Relaxed structures from a DFT study of the midpoint of the slip by 1/6[11-2] on (111) in a random fcc Al0.833Zn0.167 alloy

They can include metastable forms and reference structures, such as a clean host or a free molecule. Learned potentials proposed many of the starting structures, and made any amorphous part.

The alloy (Al60Zn12), relaxed in r2SCAN with the slip held at 50% of its length:
72
Lattice="8.4421 -4.8741 0 0 9.7481 0 -0.7035 0.4062 13.8744" pbc="T T T"
Al 6.333 -3.644 1.3
Al 4.904 -1.196 1.305
Al 7.724 -1.19 1.266
Al 0.716 1.212 1.276
Zn 3.523 1.212 1.328
Zn 6.32 1.235 1.297
Al 2.118 3.638 1.285
Al 4.919 3.635 1.322
Al 7.72 3.639 1.286
Al 0.719 6.097 1.267
Al 3.544 6.085 1.318
Al 2.107 8.514 1.28
Zn 4.921 -2.832 3.615
Al 7.731 -2.845 3.588
Zn 3.52 -0.417 3.603
Al 6.316 -0.415 3.591
Al 2.115 2.013 3.59
Al 4.923 2.009 3.599
Al 7.733 2.03 3.592
Al 0.698 4.468 3.582
Al 3.514 4.473 3.604
Al 6.327 4.465 3.603
Al 2.119 6.918 3.596
Al 0.711 9.33 3.588
Al 3.516 -2.023 5.906
Al 6.323 -2.031 5.898
Al 2.109 0.384 5.89
Al 4.923 0.402 5.895
Al 7.734 0.43 5.89
Al 0.699 2.84 5.889
Al 3.522 2.83 5.897
Zn 6.335 2.84 5.893
Al 2.103 5.294 5.893
Al 4.925 5.277 5.892
Al 7.74 5.261 5.888
Zn 0.704 7.721 5.892
Al 6.322 -3.643 8.202
Zn 2.12 -1.223 8.186
Zn 4.909 -1.223 8.193
Al 7.731 -1.209 8.189
Al 0.706 1.21 8.19
Al 3.515 1.175 8.204
Al 6.324 1.215 8.189
Al 4.932 3.646 8.193
Al 2.12 3.656 8.194
Al 7.752 3.651 8.179
Al 0.721 6.117 8.187
Al 3.53 6.114 8.198
Al 7.73 -2.851 10.49
Zn 4.913 -2.831 10.484
Al 0.73 -0.409 10.482
Zn 3.52 -0.412 10.486
Al 6.296 -0.42 10.474
Al 2.119 2.023 10.501
Al 4.924 2.026 10.509
Al 7.738 2.041 10.487
Al 0.705 4.479 10.479
Al 3.526 4.485 10.502
Al 6.331 4.47 10.497
Al 2.129 6.928 10.486
Al 3.513 -2.015 12.793
Al 6.319 -2.039 12.775
Al 2.126 0.423 12.822
Al 4.942 0.416 12.803
Al 7.739 0.42 12.758
Al 3.509 2.846 12.822
Zn 6.341 2.829 12.794
Al 0.682 2.858 12.771
Al 2.105 5.309 12.802
Al 4.93 5.268 12.812
Al 7.751 5.255 12.791
Zn 0.703 7.725 12.767

The alloy (Al60Zn12), relaxed in r2SCAN with the slip held at 50% of its length:
72
Lattice="8.4421 -4.8741 0 0 9.7481 0 0 -0.8123 13.8609" pbc="T T T"
Zn 4.203 0.818 1.139
Al 2.835 -1.611 1.241
Al 5.61 -1.568 1.237
Al 8.422 -1.599 1.225
Al 1.384 0.81 1.211
Zn 7.048 0.82 1.153
Al 2.826 3.232 1.21
Al 5.64 3.185 1.188
Al 8.433 3.224 1.201
Al 1.435 5.697 1.218
Al 4.249 5.669 1.246
Al 7.007 -4.063 1.263
Al 2.85 0.793 3.539
Al 5.625 0.793 3.485
Zn 4.229 -1.654 3.629
Al 7.017 -1.666 3.604
Al 0.01 0.806 3.604
Al 8.409 0.812 3.553
Al 1.412 3.249 3.579
Al 4.233 3.285 3.576
Al 7.017 3.266 3.581
Al 2.812 5.708 3.613
Zn 5.612 5.694 3.642
Al 1.403 8.11 3.587
Al 7.025 -3.249 5.906
Al 2.812 -0.831 5.883
Al 5.629 -0.799 5.876
Al 8.437 -0.789 5.873
Al 1.414 1.618 5.874
Al 4.236 1.613 5.855
Zn 7.029 1.617 5.864
Al 8.44 4.038 5.886
Al 2.811 4.069 5.882
Al 5.628 4.057 5.889
Zn 1.397 6.497 5.89
Al 4.217 6.51 5.92
Zn 5.619 -2.435 8.189
Al 8.44 -2.428 8.176
Al 1.407 -0.007 8.178
Al 4.221 -0.041 8.187
Al 7.033 -0.004 8.175
Al 2.826 2.433 8.174
Al 5.634 2.421 8.173
Al 1.423 4.898 8.175
Al 4.23 4.892 8.189
Al 7.022 4.888 8.194
Al 0.006 7.306 8.169
Zn 2.82 7.311 8.185
Al 8.435 -4.066 10.487
Zn 4.223 -1.633 10.469
Al 7.007 -1.639 10.469
Al 2.821 0.804 10.48
Al 5.63 0.805 10.482
Al 1.408 3.258 10.475
Al 4.231 3.273 10.474
Al 7.033 3.254 10.477
Al 0.001 5.689 10.487
Al 2.828 5.71 10.478
Zn 5.622 5.704 10.475
Al 1.423 8.117 10.468
Al 7.023 -3.25 12.786
Al 2.816 -0.827 12.768
Al 5.629 -0.801 12.766
Al 8.436 -0.79 12.776
Al 1.396 1.632 12.779
Al 4.223 1.63 12.759
Zn 7.045 1.628 12.754
Al 8.44 4.041 12.786
Al 2.815 4.08 12.782
Al 5.634 4.061 12.785
Zn 1.418 6.511 12.774
Al 4.228 6.506 12.771

The alloy (Al60Zn12), relaxed in r2SCAN with the slip held at 50% of its length:
72
Lattice="8.4421 -4.8741 0 0 9.7481 0 0.7035 0.4062 13.8684" pbc="T T T"
Al 5.623 -1.6 1.191
Al 8.429 -1.607 1.208
Al 1.402 0.806 1.203
Zn 4.227 0.813 1.164
Zn 7.035 0.811 1.178
Al 2.816 3.247 1.198
Al 5.639 3.22 1.187
Al 8.443 3.228 1.19
Al 1.409 5.697 1.21
Al 4.221 5.688 1.199
Al 7.031 5.68 1.208
Al 2.815 8.129 1.188
Zn 4.225 -0.804 3.42
Zn 5.62 6.499 3.446
Al 8.427 -3.262 3.517
Al 7.003 -0.833 3.512
Al 2.816 1.626 3.473
Al 5.603 1.588 3.458
Al 8.415 1.617 3.504
Al 7.052 4.024 3.519
Al 1.398 4.077 3.515
Al 4.231 4.082 3.507
Al 2.832 6.534 3.536
Al 1.448 8.922 3.517
Al 4.911 -2.021 5.797
Al 3.515 0.36 5.817
Al 6.315 5.303 5.833
Al 7.738 -2.008 5.899
Al 0.687 0.377 5.873
Al 6.349 0.423 5.873
Al 2.113 2.823 5.869
Al 4.94 2.825 5.856
Zn 7.755 2.843 5.903
Al 0.709 5.309 5.889
Al 3.498 5.277 5.89
Zn 2.103 7.715 5.909
Al 7.727 -3.639 8.177
Zn 3.535 -1.22 8.163
Zn 6.306 -1.221 8.18
Al 2.122 1.201 8.156
Al 4.924 1.17 8.169
Al 7.731 1.21 8.18
Al 3.53 3.65 8.168
Al 0.7 3.664 8.173
Al 6.338 3.651 8.153
Al 2.121 6.114 8.187
Al 4.934 6.13 8.153
Al 0.714 8.524 8.176
Zn 6.322 -2.826 10.467
Al 2.136 -0.412 10.46
Zn 4.93 -0.409 10.474
Al 7.707 -0.421 10.462
Al 0.701 2.022 10.466
Al 3.528 2.018 10.466
Al 6.33 2.025 10.469
Al 2.108 4.475 10.471
Al 4.931 4.492 10.457
Al 7.736 4.471 10.465
Al 0.7 6.911 10.486
Al 3.532 6.93 10.466
Al 4.931 -2.019 12.752
Al 7.736 -2.032 12.766
Al 0.711 0.378 12.766
Al 3.527 0.398 12.767
Al 6.335 0.425 12.772
Al 2.105 2.845 12.77
Zn 7.742 2.846 12.763
Al 4.928 2.851 12.76
Al 0.692 5.302 12.776
Al 3.509 5.3 12.769
Al 6.335 5.282 12.766
Zn 2.112 7.718 12.762

The alloy (Al60Zn12), relaxed in r2SCAN with the slip held at 50% of its length:
72
Lattice="8.4421 -4.8741 0 0 9.7481 0 -0.7035 0.4062 13.877" pbc="T T T"
Al 7.029 -4.057 1.18
Al 2.815 -1.615 1.175
Al 5.614 -1.6 1.193
Al 1.41 0.81 1.175
Zn 4.225 0.805 1.179
Zn 7.03 0.811 1.182
Al 2.823 3.24 1.183
Al 5.635 3.214 1.172
Al -0.01 3.271 1.18
Al 1.413 5.694 1.183
Al 4.23 5.686 1.182
Al -0.006 8.104 1.163
Zn 5.616 -3.241 3.464
Zn 4.215 -0.818 3.476
Al 7.015 -0.82 3.483
Al -0.008 1.621 3.468
Al 2.825 1.605 3.478
Al 5.627 1.598 3.474
Al 1.411 4.065 3.487
Al 4.227 4.065 3.489
Al 7.024 4.056 3.468
Al -0.004 6.5 3.475
Al 2.828 6.514 3.487
Al 1.409 8.924 3.471
Al 4.239 -2.434 5.798
Al 7.042 -2.45 5.752
Al 2.788 -0.019 5.792
Al 5.607 -0.019 5.798
Al 1.406 2.443 5.772
Al 4.231 2.428 5.799
Zn 7.047 2.429 5.75
Al -0.015 4.902 5.783
Al 2.809 4.905 5.804
Al 5.636 4.863 5.78
Zn 1.409 7.321 5.775
Al -0.008 9.73 5.751
Al 7.725 -1.211 8.136
Al 0.709 1.192 8.13
Al 6.348 1.234 8.132
Al 7.734 3.656 8.135
Al 0.742 6.116 8.149
Al 6.316 -3.632 8.151
Zn 4.901 -1.222 8.187
Al 3.531 1.166 8.171
Al 2.112 3.643 8.158
Al 4.912 3.658 8.177
Al 3.536 6.114 8.189
Zn 2.116 8.518 8.164
Al 0.722 -0.413 10.446
Al 6.304 -0.412 10.445
Al 0.694 4.476 10.447
Zn 4.926 -2.827 10.475
Al 7.734 -2.849 10.45
Zn 3.524 -0.413 10.472
Al 2.115 2.016 10.452
Al 4.929 2.023 10.47
Al 7.74 2.039 10.465
Al 3.518 4.483 10.464
Al 6.333 4.475 10.458
Al 2.124 6.929 10.463
Al 3.525 -2.021 12.749
Al 6.328 -2.027 12.756
Al 2.122 0.398 12.755
Al 4.928 0.422 12.775
Al 7.724 0.434 12.759
Al 0.696 2.848 12.75
Al 3.517 2.84 12.755
Zn 6.334 2.844 12.757
Al 2.103 5.298 12.758
Al 4.931 5.275 12.759
Al 7.746 5.258 12.752
Zn 0.706 7.726 12.759

The alloy (Al60Zn12), relaxed in r2SCAN with the slip held at 50% of its length:
72
Lattice="8.4421 -4.8741 0 0 9.7481 0 0 -0.8123 13.8685" pbc="T T T"
Al 7.03 -4.059 1.172
Al 2.818 -1.609 1.174
Al 5.617 -1.601 1.187
Al 8.431 -1.607 1.172
Al 1.407 0.809 1.165
Zn 4.223 0.803 1.17
Zn 7.032 0.808 1.173
Al 2.822 3.24 1.175
Al 5.637 3.216 1.167
Al 8.436 3.234 1.161
Al 1.409 5.696 1.17
Al 4.23 5.686 1.173
Al 5.625 1.603 3.449
Al 8.434 -3.254 3.471
Zn 5.622 -3.239 3.467
Al 1.409 -0.824 3.475
Zn 4.221 -0.82 3.472
Al 7.02 -0.824 3.479
Al 2.823 1.607 3.461
Al 8.433 1.622 3.464
Al 1.407 4.06 3.477
Al 4.225 4.073 3.472
Al 7.028 4.057 3.473
Al 2.823 6.513 3.473
Zn 7.034 2.426 5.743
Al 8.437 -4.888 5.776
Al 4.222 -2.435 5.773
Al 7.024 -2.443 5.775
Al 2.813 -0.019 5.76
Al 5.629 0.003 5.753
Al 8.441 0.024 5.775
Al 1.405 2.43 5.771
Al 4.224 2.428 5.757
Al 2.81 4.89 5.782
Al 5.628 4.876 5.772
Zn 1.409 7.311 5.757
Zn 2.836 -1.617 8.033
Zn 5.611 -1.616 8.035
Al 5.631 3.227 8.036
Al 8.436 3.24 8.028
Al 7.013 -4.053 8.113
Al 1.413 0.793 8.08
Al 4.221 0.785 8.061
Al 7.026 0.797 8.078
Al 0.001 3.253 8.064
Al 2.823 3.251 8.07
Al 1.43 5.723 8.094
Al 4.24 5.704 8.107
Zn 4.225 -1.633 10.407
Al 6.993 -1.635 10.405
Al 2.834 0.819 10.449
Al 1.4 3.257 10.444
Al 4.236 3.269 10.436
Al 7.032 3.259 10.417
Al 1.438 8.118 10.385
Al 0.004 0.809 10.454
Al 5.628 0.816 10.462
Al 8.435 0.82 10.466
Al 2.821 5.688 10.478
Zn 5.615 5.69 10.487
Al 7.026 -3.24 12.742
Al 2.824 -0.821 12.726
Al 5.625 -0.795 12.748
Al 8.424 -0.789 12.741
Al 1.402 1.63 12.743
Al 4.226 1.628 12.748
Al 2.81 4.072 12.75
Al 5.638 4.054 12.744
Al 4.226 6.515 12.745
Al 0.009 8.907 12.728
Zn 7.041 1.623 12.754
Zn 1.412 6.51 12.751

The alloy (Al60Zn12), relaxed in r2SCAN with the slip held at 50% of its length:
72
Lattice="8.4421 -4.8741 0 0 9.7481 0 0.7035 0.4062 13.8672" pbc="T T T"
Al 1.416 0.802 1.147
Al 5.634 3.225 1.141
Al 4.228 5.701 1.142
Al 2.823 8.135 1.14
Al 5.606 -1.603 1.172
Al 8.435 -1.61 1.169
Zn 4.223 0.8 1.168
Zn 7.026 0.811 1.195
Al 2.827 3.234 1.161
Al 8.436 3.232 1.161
Al 1.408 5.696 1.182
Al 7.027 5.69 1.161
Al 5.623 1.61 3.447
Al 8.434 -3.261 3.456
Zn 4.223 -0.82 3.465
Al 7.015 -0.826 3.464
Al 2.824 1.603 3.454
Al 8.433 1.628 3.468
Al 1.406 4.06 3.465
Al 4.225 4.075 3.451
Al 7.026 4.055 3.458
Al 2.826 6.518 3.46
Zn 5.619 6.508 3.46
Al 1.417 8.922 3.456
Al 5.631 0.007 5.75
Al 7.028 -2.441 5.761
Al 2.811 -0.023 5.753
Al 8.44 0.023 5.766
Al 1.402 2.43 5.761
Al 4.225 2.436 5.756
Zn 7.036 2.433 5.755
Al 8.44 4.844 5.756
Al 2.806 4.892 5.758
Al 5.627 4.875 5.755
Zn 1.407 7.306 5.75
Al 4.222 7.318 5.761
Zn 5.628 -1.624 8.024
Al 4.22 0.778 8.041
Al 8.46 3.239 8.049
Zn 2.822 8.114 8.031
Al 8.432 -1.614 8.066
Al 1.403 0.801 8.058
Al 7.035 0.808 8.053
Al 5.637 3.238 8.054
Al 2.816 3.257 8.059
Al 1.422 5.713 8.071
Al 4.223 5.708 8.061
Al 7.027 5.69 8.068
Zn 4.226 -0.813 10.264
Al 2.813 1.638 10.337
Al 5.604 1.599 10.346
Zn 5.619 6.506 10.294
Al 8.428 -3.257 10.374
Al 6.986 -0.831 10.362
Al 8.428 1.626 10.383
Al 7.063 4.034 10.373
Al 1.397 4.087 10.377
Al 4.238 4.092 10.364
Al 2.84 6.542 10.394
Al 1.466 8.929 10.355
Al 4.916 -2.017 12.627
Al 7.746 -2.006 12.749
Al 0.696 0.376 12.725
Al 3.532 0.376 12.675
Al 2.115 2.83 12.73
Al 4.938 2.837 12.717
Al 6.318 5.306 12.69
Al 6.357 0.438 12.758
Zn 7.75 2.846 12.765
Al 0.702 5.311 12.764
Al 3.494 5.28 12.753
Zn 2.097 7.718 12.761
